Relaxed crystal structures

ScZr2Sb (Cmcm), relaxed in r2SCAN+rVV10:
{"group": "Cmcm", "cell": {"a": 4.237, "b": 20.59, "c": 4.259}, "sites": [["Sc", "4c", 0, 0.1914, 0.25], ["Zr", "4c", 0, 0.5571, 0.25], ["Zr", "4c", 0, 0.943, 0.25], ["Sb", "4c", 0, 0.3323, 0.25]]}

ScZr2Sb (I-4), relaxed in r2SCAN+rVV10:
{"group": "I-4", "cell": {"a": 11.376, "c": 5.703}, "sites": [["Zr", "8g", 0.0823, 0.1022, 0.2165], ["Sc", "8g", 0.3513, 0.027, 0.9821], ["Zr", "8g", 0.1825, 0.2163, 0.7619], ["Sb", "8g", 0.2947, 0.0352, 0.4805]]}

Sc2CuSb4 (P-4m2), relaxed in r2SCAN+rVV10:
{"group": "P-4m2", "cell": {"a": 4.218, "c": 8.976}, "sites": [["Sc", "2g", 0, 0.5, 0.2388], ["Cu", "1a", 0, 0, 0], ["Sb", "1c", 0.5, 0.5, 0.5], ["Sb", "1d", 0, 0, 0.5], ["Sb", "2g", 0, 0.5, 0.8503]]}

Sc3Hf2Sb3 (P63/mcm), relaxed in r2SCAN+rVV10:
{"group": "P6_3/mcm", "cell": {"a": 8.432, "c": 5.764}, "sites": [["Sc", "6g", 0.2541, 0, 0.25], ["Hf", "4d", "1/3", "2/3", 0], ["Sb", "6g", 0.6157, 0, 0.25]]}

Sc3Hf2Sb3 (Pnma), relaxed in r2SCAN+rVV10:
{"group": "Pnma", "cell": {"a": 10.933, "b": 8.697, "c": 7.515}, "sites": [["Hf", "8d", 0.0611, 0.0665, 0.1812], ["Sc", "4c", 0.2231, 0.25, 0.8348], ["Sc", "4c", 0.2885, 0.25, 0.3382], ["Sc", "4c", 0.0042, 0.25, 0.5166], ["Sb", "8d", 0.327, 0.0077, 0.0664], ["Sb", "4c", 0.4669, 0.25, 0.6099]]}

ScHf2Sb (Cmcm), relaxed in r2SCAN+rVV10:
{"group": "Cmcm", "cell": {"a": 4.224, "b": 20.321, "c": 4.232}, "sites": [["Sc", "4c", 0, 0.191, 0.25], ["Hf", "4c", 0, 0.5539, 0.25], ["Hf", "4c", 0, 0.9443, 0.25], ["Sb", "4c", 0, 0.3339, 0.25]]}

ScHf2Sb (I-4), relaxed in r2SCAN+rVV10:
{"group": "I-4", "cell": {"a": 11.236, "c": 5.684}, "sites": [["Hf", "8g", 0.0859, 0.1024, 0.204], ["Sc", "8g", 0.3496, 0.0269, 0.9821], ["Hf", "8g", 0.1838, 0.2153, 0.76], ["Sb", "8g", 0.294, 0.0338, 0.4806]]}

Sc4Sb3Te (Cmmm), relaxed in r2SCAN+rVV10:
{"group": "Cmmm", "cell": {"a": 8.286, "b": 11.716, "c": 4.142}, "sites": [["Sc", "4g", 0.2569, 0, 0], ["Sc", "4j", 0, 0.253, 0.5], ["Sb", "2c", 0.5, 0, 0.5], ["Sb", "4e", 0.25, 0.25, 0], ["Te", "2d", 0, 0, 0.5]]}
